Relaxed structures: β-Al0.25In0.25Ga1.5O3/β-Al0.5In0.25Ga1.25O3 on β-Al0.5In0.5GaO3(010)

Each layer is strained to the substrate's lattice, and an alloy is one ordered cell. In a superlattice, the layers' middles were held while the interfaces relaxed.

Bulk beta-Al0.5In0.25Ga1.25O3, strained in its (010) plane (Al0.5In0.25Ga1.25O3), relaxed in r2SCAN:
{"group": "Pm", "cell": {"a": 5.867, "b": 3.023, "c": 12.506, "beta": 102.9}, "sites": [["Al", "1b", 0.2976, 0.5, 0.1479], ["Al", "1b", 0.684, 0.5, 0.8441], ["Ga", "1a", 0.199, 0, 0.9082], ["Ga", "1a", 0.329, 0, 0.6655], ["Ga", "1a", 0.7854, 0, 0.0825], ["Ga", "1b", 0.2124, 0.5, 0.4158], ["Ga", "1b", 0.8096, 0.5, 0.6035], ["In", "1a", 0.6767, 0, 0.3401], ["O", "1a", 0.1021, 0, 0.149], ["O", "1a", 0.2736, 0, 0.5024], ["O", "1a", 0.443, 0, 0.8306], ["O", "1a", 0.5413, 0, 0.1595], ["O", "1a", 0.7578, 0, 0.5177], ["O", "1a", 0.883, 0, 0.8398], ["O", "1b", 0.1232, 0.5, 0.6695], ["O", "1b", 0.2495, 0.5, 0.9944], ["O", "1b", 0.4044, 0.5, 0.3145], ["O", "1b", 0.5768, 0.5, 0.6847], ["O", "1b", 0.7356, 0.5, 0.9961], ["O", "1b", 0.9157, 0.5, 0.3343]]}

A superlattice of the two layers (11 Al, 38 Ga, 7 In and 84 O atoms), relaxed in r2SCAN:
140
Lattice="5.867 0 0 -2.7913 12.1905 0 0 0 21.255" pbc="T T T"
In 3.034 4.156 0.009
O 0.201 6.136 0.006
O 3.005 6.322 0.014
Ga 0.07 8.113 0.01
O 0.282 10.117 0.005
O 2.829 10.226 0.004
Ga 1.314 1.809 1.507
O 1.521 3.9 1.529
O 4.451 4.096 1.526
Ga 0.09 5.101 1.531
Ga 3.066 7.36 1.532
O -1.147 8.17 1.53
O 1.469 8.342 1.525
Al 1.654 10.274 1.523
O -1.315 12.062 1.53
O 1.535 12.133 1.519
O 0.124 1.837 3.045
O 2.762 1.96 3.047
O 0.283 10.111 3.049
O 2.82 10.217 3.048
Ga -1.377 11.025 3.049
Ga 4.357 0.964 3.051
In 3.047 4.161 3.053
O 0.198 6.147 3.051
O 3.007 6.329 3.054
Ga 0.068 8.115 3.051
Ga 1.327 1.807 4.575
O 1.529 3.908 4.575
O 4.454 4.112 4.575
Ga 0.098 5.106 4.575
Ga 3.068 7.362 4.575
O -1.147 8.176 4.575
O 1.469 8.339 4.575
Al 1.653 10.262 4.575
O -1.317 12.052 4.575
O 1.53 12.117 4.575
Ga 4.359 0.961 6.1
O 0.125 1.834 6.1
O 2.764 1.959 6.1
In 3.049 4.168 6.1
O 0.199 6.147 6.1
O 3.009 6.334 6.1
Ga 0.067 8.112 6.1
O 0.283 10.107 6.1
O 2.821 10.213 6.1
Ga -1.376 11.021 6.1
Ga 1.316 1.807 7.643
O 1.523 3.9 7.623
O 4.453 4.099 7.627
Ga 0.092 5.102 7.622
Ga 3.067 7.361 7.624
O -1.145 8.17 7.625
O 1.471 8.343 7.629
Al 1.656 10.272 7.631
O -1.314 12.059 7.621
O 1.537 12.131 7.634
In 3.036 4.154 9.146
O 0.203 6.136 9.149
O 3.006 6.322 9.142
Ga 0.071 8.112 9.146
Ga 4.37 0.981 9.161
O 0.158 1.82 9.21
O 2.75 1.949 9.201
O 0.283 10.116 9.151
O 2.83 10.225 9.151
Ga -1.37 11.048 9.158
Al 1.346 1.798 10.689
O 1.504 3.842 10.665
O 4.442 4.094 10.667
Ga 0.095 5.075 10.662
Ga 3.068 7.356 10.661
O -1.145 8.166 10.664
O 1.473 8.342 10.668
Al 1.658 10.277 10.671
O -1.311 12.111 10.665
O 1.534 12.127 10.676
Ga 4.381 1 12.183
O 0.186 1.812 12.19
O 2.733 1.941 12.185
In 3.024 4.15 12.179
O 0.206 6.125 12.18
O 3.003 6.316 12.178
Ga 0.072 8.109 12.18
O 0.282 10.12 12.184
O 2.838 10.232 12.184
Ga -1.366 11.066 12.184
Al 1.335 1.802 13.701
O 1.497 3.834 13.694
O 4.438 4.079 13.695
Ga 0.087 5.07 13.694
Ga 3.066 7.355 13.694
O -1.145 8.159 13.695
O 1.474 8.345 13.697
Al 1.658 10.286 13.697
O -1.31 12.119 13.695
O 1.537 12.141 13.697
Ga 4.378 1.006 15.21
O 0.183 1.817 15.21
O 2.731 1.944 15.21
In 3.021 4.146 15.21
O 0.203 6.124 15.21
O 3.001 6.311 15.21
Ga 0.072 8.113 15.21
O 0.281 10.125 15.21
O 2.836 10.238 15.21
Ga -1.367 11.071 15.21
Al 1.333 1.803 16.721
O 1.495 3.834 16.721
O 4.439 4.075 16.721
Ga 0.086 5.068 16.721
Ga 3.066 7.357 16.721
O -1.146 8.162 16.721
O 1.473 8.346 16.721
Al 1.657 10.29 16.721
O -1.312 12.122 16.721
O 1.535 12.143 16.721
Ga 4.379 1.003 18.233
O 0.183 1.815 18.226
O 2.73 1.943 18.23
In 3.022 4.153 18.235
O 0.205 6.125 18.233
O 3.003 6.316 18.236
Ga 0.072 8.11 18.234
O 0.281 10.122 18.231
O 2.837 10.233 18.231
Ga -1.367 11.067 18.231
Al 1.344 1.801 19.724
O 1.502 3.843 19.747
O 4.441 4.092 19.745
Ga 0.093 5.075 19.75
O -1.146 8.167 19.749
O 1.472 8.343 19.744
Al 1.656 10.278 19.741
O -1.312 12.113 19.747
O 1.532 12.128 19.737
Ga 3.067 7.358 19.751
Ga 4.367 0.984 21.249
O 0.154 1.824 21.198
O 2.747 1.952 21.208
Ga -1.372 11.047 21.251
